Relaxed structures: Fm-3m MgO(100) on P4/nmm SrTiN2(001)

8 cells of MgO(100) on 5 of SrTiN2(001), with [010] along [120]; the film is strained by +3.6% and +3.6% in the plane and −1.7% along its normal. The learned potential PET-MAD placed the film on the substrate, for up to three pairs of terminations. DFT then relaxed up to 6 Å on each side of the interface, with the rest of the substrate held and the rest of the film rigid, and the same atoms of each slab alone.

The interface (72 Mg, 60 N, 72 O, 30 Sr and 30 Ti atoms), relaxed in r2SCAN+rVV10:
264
Lattice="3.877 7.7541 0 -7.7541 3.877 0 0 0 53.76" pbc="T T F"
Sr -3.87 1.942 7.059
Sr 0.007 1.942 7.059
Sr -3.87 5.819 7.059
Sr 0.007 5.819 7.059
Sr -3.87 9.696 7.059
N -5.812 3.877 7.216
N -1.935 3.877 7.216
N -5.812 7.754 7.216
N -1.935 7.754 7.216
N 1.942 7.754 7.216
Ti -5.814 3.88 9.031
Ti -1.937 3.88 9.031
Ti 1.94 3.88 9.031
Ti -1.937 7.757 9.031
Ti 1.941 7.757 9.031
N -0.002 0.002 9.691
N -1.942 1.941 9.693
N -3.879 3.879 9.691
N -0.002 3.879 9.691
N -5.819 5.818 9.693
N -1.942 5.818 9.693
N 1.935 5.818 9.693
N -3.879 7.756 9.691
N -0.002 7.756 9.691
N -1.942 9.695 9.693
Ti -3.877 1.94 10.349
Ti 0 1.94 10.349
Ti -3.877 5.817 10.349
Ti 0 5.817 10.349
Ti -3.877 9.694 10.349
N -3.877 1.939 12.177
N 0 1.938 12.177
N -3.877 5.816 12.177
N 0 5.816 12.177
N -3.877 9.693 12.177
Sr -5.816 3.877 12.283
Sr -1.939 3.877 12.283
Sr 1.939 3.877 12.283
Sr -1.939 7.754 12.283
Sr 1.938 7.754 12.283
Sr -3.877 1.939 14.773
Sr 0 1.938 14.773
Sr -3.877 5.816 14.773
Sr 0 5.816 14.773
Sr -3.877 9.693 14.773
N -5.816 3.877 14.88
N -1.939 3.877 14.88
N 1.939 3.877 14.88
N -1.939 7.754 14.88
N 1.938 7.754 14.88
Ti -5.816 3.877 16.708
Ti -1.939 3.877 16.708
Ti 1.939 3.877 16.708
Ti -1.939 7.754 16.708
Ti 1.938 7.754 16.708
N 0 0 17.375
N -1.939 1.938 17.375
N -3.877 3.877 17.375
N 0 3.877 17.375
N -5.816 5.816 17.375
N -1.939 5.816 17.375
N 1.939 5.816 17.375
N -3.877 7.754 17.375
N 0 7.754 17.375
N -1.939 9.693 17.375
Ti -3.877 1.939 18.041
Ti 0 1.938 18.041
Ti -3.877 5.816 18.041
Ti 0 5.816 18.041
Ti -3.877 9.693 18.041
N -3.877 1.939 19.869
N 0 1.938 19.869
N -3.877 5.816 19.869
N 0 5.816 19.869
N -3.877 9.693 19.869
Sr -5.816 3.877 19.976
Sr -1.939 3.877 19.976
Sr 1.939 3.877 19.976
Sr -1.939 7.754 19.976
Sr 1.938 7.754 19.976
Sr -3.877 1.939 22.465
Sr 0 1.938 22.465
Sr -3.877 5.816 22.465
Sr 0 5.816 22.465
Sr -3.877 9.693 22.465
N -5.816 3.877 22.572
N -1.939 3.877 22.572
N 1.939 3.877 22.572
N -1.939 7.754 22.572
N 1.938 7.754 22.572
Ti -5.813 3.886 24.393
Ti -1.946 3.881 24.393
Ti -1.942 7.747 24.393
Ti -5.807 7.752 24.393
Ti 1.939 7.755 24.387
N 0.001 3.878 25.035
N -1.937 9.694 25.035
N 0 0.015 25.063
N -1.95 1.94 25.066
N -3.879 3.863 25.07
N -5.829 5.818 25.069
N -1.924 5.814 25.071
N 1.951 5.817 25.058
N 0.001 7.745 25.062
N -3.875 7.768 25.069
Ti -0.027 1.969 25.737
Ti -3.878 5.816 25.709
Ti 0.031 5.791 25.732
Ti -3.849 9.723 25.732
Ti -0.027 9.665 25.735
N -3.877 5.81 27.492
Sr 1.944 7.761 27.516
N -0.141 1.963 27.559
Sr -2.05 3.772 27.637
Sr -5.922 3.975 27.644
N 0.145 5.808 27.551
Sr -1.824 7.643 27.637
Sr -5.716 7.871 27.643
N -0.015 9.553 27.559
N -3.86 9.837 27.55
Mg -0.676 1.954 29.974
Mg 0.726 5.866 30.002
O 1.962 7.786 30
Mg 0.021 9.036 29.97
Mg -3.89 10.439 30.009
O -2.877 3.13 30.162
O 0.024 3.911 30.196
O -6.591 4.869 30.177
O -1.127 6.852 30.168
O -4.86 8.595 30.184
O -1.932 9.741 30.196
Mg -4.747 4.007 30.422
Mg -1.998 4.976 30.417
Mg -5.727 6.749 30.433
Mg -2.974 7.735 30.427
O -3.86 5.87 30.47
Mg 1.951 7.801 32.137
O -0.926 1.95 32.209
O 0.953 5.89 32.21
O 0.046 8.797 32.206
O -3.894 10.677 32.212
Mg -2.829 2.91 32.277
Mg 0.012 3.917 32.275
Mg -6.81 4.827 32.286
Mg -0.913 6.895 32.282
Mg -4.897 8.807 32.29
Mg -1.92 9.74 32.275
O -4.829 3.898 32.372
O -1.897 4.89 32.368
Mg -3.859 5.862 32.441
O -5.825 6.828 32.379
O -2.891 7.826 32.375
Mg -0.953 1.959 34.337
Mg 0.98 5.884 34.338
O 1.953 7.799 34.32
Mg 0.039 8.772 34.337
Mg -3.886 10.704 34.338
O -2.872 2.932 34.351
Mg -4.836 3.896 34.38
O 0.014 3.921 34.356
O -6.791 4.87 34.354
Mg -1.897 4.884 34.379
O -3.86 5.86 34.408
Mg -5.826 6.835 34.382
O -0.933 6.85 34.352
Mg -2.885 7.825 34.381
O -4.852 8.79 34.355
O -1.922 9.738 34.356
O -0.954 1.984 36.419
Mg -2.892 2.953 36.419
O -4.831 3.922 36.419
Mg 0.015 3.922 36.419
Mg -6.769 4.891 36.419
O -1.923 4.891 36.419
Mg -3.862 5.861 36.419
O 0.985 5.861 36.419
O -5.8 6.83 36.419
Mg -0.954 6.83 36.419
O -2.892 7.799 36.419
Mg 1.954 7.799 36.419
Mg -4.831 8.768 36.419
O 0.015 8.768 36.419
Mg -1.923 9.738 36.419
O -3.862 10.707 36.419
Mg -0.954 1.984 38.477
O -2.892 2.953 38.477
Mg -4.831 3.922 38.477
O 0.015 3.922 38.477
O -6.769 4.891 38.477
Mg -1.923 4.891 38.477
O -3.862 5.861 38.477
Mg 0.985 5.861 38.477
Mg -5.8 6.83 38.477
O -0.954 6.83 38.477
Mg -2.892 7.799 38.477
O 1.954 7.799 38.477
O -4.831 8.768 38.477
Mg 0.015 8.768 38.477
O -1.923 9.738 38.477
Mg -3.862 10.707 38.477
O -0.954 1.984 40.534
Mg -2.892 2.953 40.534
O -4.831 3.922 40.534
Mg 0.015 3.922 40.534
Mg -6.769 4.891 40.534
O -1.923 4.891 40.534
Mg -3.862 5.861 40.534
O 0.985 5.861 40.534
O -5.8 6.83 40.534
Mg -0.954 6.83 40.534
O -2.892 7.799 40.534
Mg 1.954 7.799 40.534
Mg -4.831 8.768 40.534
O 0.015 8.768 40.534
Mg -1.923 9.738 40.534
O -3.862 10.707 40.534
Mg -0.958 1.983 42.595
O -2.894 2.952 42.581
Mg -4.835 3.921 42.595
O 0.014 3.921 42.581
O -6.771 4.891 42.581
Mg -1.927 4.891 42.595
O -3.864 5.86 42.581
Mg 0.98 5.86 42.595
Mg -5.805 6.829 42.595
O -0.956 6.829 42.581
Mg -2.897 7.798 42.595
O 1.952 7.798 42.581
O -4.833 8.768 42.581
Mg 0.011 8.768 42.595
O -1.925 9.737 42.581
Mg -3.866 10.706 42.595
O -0.957 1.983 44.637
O -4.834 3.921 44.637
O -1.926 4.891 44.637
O 0.981 5.86 44.637
O -5.803 6.829 44.637
O -2.896 7.799 44.637
O 0.012 8.768 44.637
O -3.865 10.706 44.637
Mg -2.894 2.954 44.655
Mg 0.014 3.923 44.655
Mg -6.771 4.892 44.655
Mg -3.863 5.862 44.655
Mg -0.955 6.831 44.655
Mg 1.953 7.8 44.655
Mg -4.832 8.769 44.655
Mg -1.924 9.739 44.655
Mg -0.956 1.983 46.703
O -2.895 2.953 46.728
Mg -4.833 3.922 46.703
O 0.013 3.922 46.728
O -6.772 4.891 46.728
Mg -1.925 4.891 46.703
O -3.864 5.86 46.728
Mg 0.982 5.86 46.703
Mg -5.802 6.83 46.703
O -0.956 6.83 46.728
Mg -2.895 7.799 46.703
O 1.952 7.799 46.728
O -4.833 8.768 46.728
Mg 0.013 8.768 46.703
O -1.925 9.737 46.728
Mg -3.864 10.707 46.703

The strained slab of Fm-3m MgO(100) alone (72 Mg and 72 O atoms), relaxed in r2SCAN+rVV10:
144
Lattice="3.877 7.7541 0 -7.7541 3.877 0 0 0 30.24" pbc="T T F"
Mg -0.951 1.986 6.902
O -2.889 2.956 6.857
Mg -4.827 3.925 6.902
O 0.019 3.925 6.857
O -6.766 4.894 6.857
Mg -1.92 4.894 6.902
O -3.858 5.863 6.857
Mg 0.988 5.863 6.902
Mg -5.797 6.832 6.902
O -0.95 6.833 6.857
Mg -2.889 7.802 6.902
O 1.957 7.802 6.857
O -4.827 8.771 6.857
Mg 0.019 8.771 6.902
O -1.92 9.74 6.857
Mg -3.858 10.71 6.902
O -0.95 1.986 8.946
Mg -2.889 2.955 8.938
O -4.827 3.925 8.946
Mg 0.019 3.925 8.938
Mg -6.766 4.894 8.938
O -1.92 4.894 8.946
Mg -3.858 5.863 8.938
O 0.988 5.863 8.946
O -5.797 6.833 8.946
Mg -0.951 6.832 8.938
O -2.889 7.802 8.946
Mg 1.957 7.802 8.938
Mg -4.828 8.771 8.938
O 0.019 8.771 8.946
Mg -1.92 9.74 8.938
O -3.858 10.71 8.946
Mg -0.95 1.986 11.004
O -2.889 2.956 11.002
Mg -4.827 3.925 11.004
O 0.019 3.925 11.002
O -6.766 4.894 11.002
Mg -1.92 4.894 11.004
O -3.858 5.863 11.002
Mg 0.988 5.863 11.004
Mg -5.797 6.832 11.004
O -0.95 6.833 11.002
Mg -2.889 7.802 11.004
O 1.958 7.802 11.002
O -4.827 8.771 11.002
Mg 0.019 8.771 11.004
O -1.92 9.74 11.002
Mg -3.858 10.71 11.004
O -0.95 1.986 13.063
Mg -2.889 2.956 13.063
O -4.827 3.925 13.063
Mg 0.019 3.925 13.063
Mg -6.766 4.894 13.063
O -1.919 4.894 13.063
Mg -3.858 5.863 13.063
O 0.988 5.863 13.063
O -5.797 6.833 13.063
Mg -0.95 6.833 13.063
O -2.889 7.802 13.063
Mg 1.958 7.802 13.063
Mg -4.827 8.771 13.063
O 0.019 8.771 13.063
Mg -1.919 9.74 13.063
O -3.858 10.71 13.063
Mg -0.95 1.986 15.12
O -2.889 2.956 15.12
Mg -4.827 3.925 15.12
O 0.019 3.925 15.12
O -6.766 4.894 15.12
Mg -1.919 4.894 15.12
O -3.858 5.863 15.12
Mg 0.988 5.863 15.12
Mg -5.797 6.833 15.12
O -0.95 6.833 15.12
Mg -2.889 7.802 15.12
O 1.958 7.802 15.12
O -4.827 8.771 15.12
Mg 0.019 8.771 15.12
O -1.919 9.74 15.12
Mg -3.858 10.71 15.12
O -0.95 1.986 17.177
Mg -2.889 2.956 17.177
O -4.827 3.925 17.177
Mg 0.019 3.925 17.177
Mg -6.766 4.894 17.177
O -1.919 4.894 17.177
Mg -3.858 5.863 17.177
O 0.988 5.863 17.177
O -5.797 6.833 17.177
Mg -0.95 6.833 17.177
O -2.889 7.802 17.177
Mg 1.958 7.802 17.177
Mg -4.827 8.771 17.177
O 0.019 8.771 17.177
Mg -1.919 9.74 17.177
O -3.858 10.71 17.177
Mg -0.955 1.986 19.238
O -2.891 2.955 19.224
Mg -4.832 3.924 19.238
O 0.017 3.924 19.224
O -6.768 4.894 19.224
Mg -1.924 4.894 19.238
O -3.86 5.863 19.224
Mg 0.984 5.863 19.238
Mg -5.801 6.832 19.238
O -0.952 6.832 19.224
Mg -2.893 7.801 19.238
O 1.956 7.801 19.224
O -4.829 8.771 19.224
Mg 0.015 8.771 19.238
O -1.921 9.74 19.224
Mg -3.862 10.709 19.238
O -0.953 1.986 21.281
Mg -2.89 2.957 21.298
O -4.831 3.924 21.281
Mg 0.018 3.926 21.298
Mg -6.767 4.895 21.298
O -1.923 4.894 21.281
Mg -3.859 5.864 21.298
O 0.985 5.863 21.281
O -5.8 6.832 21.281
Mg -0.951 6.833 21.298
O -2.892 7.801 21.281
Mg 1.956 7.803 21.298
Mg -4.828 8.772 21.298
O 0.016 8.771 21.281
Mg -1.921 9.741 21.298
O -3.861 10.709 21.281
Mg -0.952 1.986 23.347
Mg -4.829 3.925 23.347
Mg -1.922 4.894 23.347
Mg 0.986 5.863 23.347
Mg -5.799 6.832 23.347
Mg -2.891 7.802 23.347
Mg 0.017 8.771 23.347
Mg -3.86 10.709 23.347
O -2.891 2.955 23.371
O 0.017 3.925 23.371
O -6.768 4.894 23.371
O -3.86 5.863 23.371
O -0.952 6.832 23.371
O 1.955 7.802 23.371
O -4.83 8.771 23.371
O -1.922 9.74 23.371
